Relaxed crystal structures

AsSeI (C2/m), relaxed in r2SCAN+rVV10:
{"group": "C2/m", "cell": {"a": 13.206, "b": 3.916, "c": 8.854, "beta": 130.32}, "sites": [["As", "4i", 0.8633, 0, 0.2237], ["Se", "4i", 0.8104, 0, 0.9058], ["I", "4i", 0.5771, 0, 0.3568]]}

AsSI (C2/m), relaxed in r2SCAN+rVV10:
{"group": "C2/m", "cell": {"a": 13.02, "b": 3.853, "c": 8.655, "beta": 130.19}, "sites": [["As", "4i", 0.8607, 0, 0.216], ["S", "4i", 0.8041, 0, 0.9072], ["I", "4i", 0.5744, 0, 0.3483]]}

AsSeI (C2), relaxed in r2SCAN+rVV10:
{"group": "C2", "cell": {"a": 13.018, "b": 4.067, "c": 8.926, "beta": 130.41}, "sites": [["As", "4c", 0.8608, 0.08, 0.2198], ["Se", "4c", 0.8155, 0.0038, 0.9128], ["I", "4c", 0.5805, -0.0352, 0.3612]]}

IF (C2/c), relaxed in r2SCAN:
{"group": "C2/c", "cell": {"a": 8.315, "b": 4.171, "c": 7.667, "beta": 120.04}, "sites": [["I", "4a", 0, 0, 0], ["F", "4e", 0, 0.2352, 0.25]]}

SbSeI (C2/m), relaxed in r2SCAN+rVV10:
{"group": "C2/m", "cell": {"a": 13.128, "b": 4.128, "c": 9.063, "beta": 128.09}, "sites": [["Sb", "4i", 0.858, 0, 0.2331], ["Se", "4i", 0.825, 0, 0.9174], ["I", "4i", 0.5802, 0, 0.3591]]}

AsSeI (C2/m), relaxed in r2SCAN:
{"group": "C2/m", "cell": {"a": 13.801, "b": 3.943, "c": 9.164, "beta": 131.77}, "sites": [["As", "4i", 0.8652, 0, 0.2203], ["Se", "4i", 0.8038, 0, 0.904], ["I", "4i", 0.5726, 0, 0.3554]]}
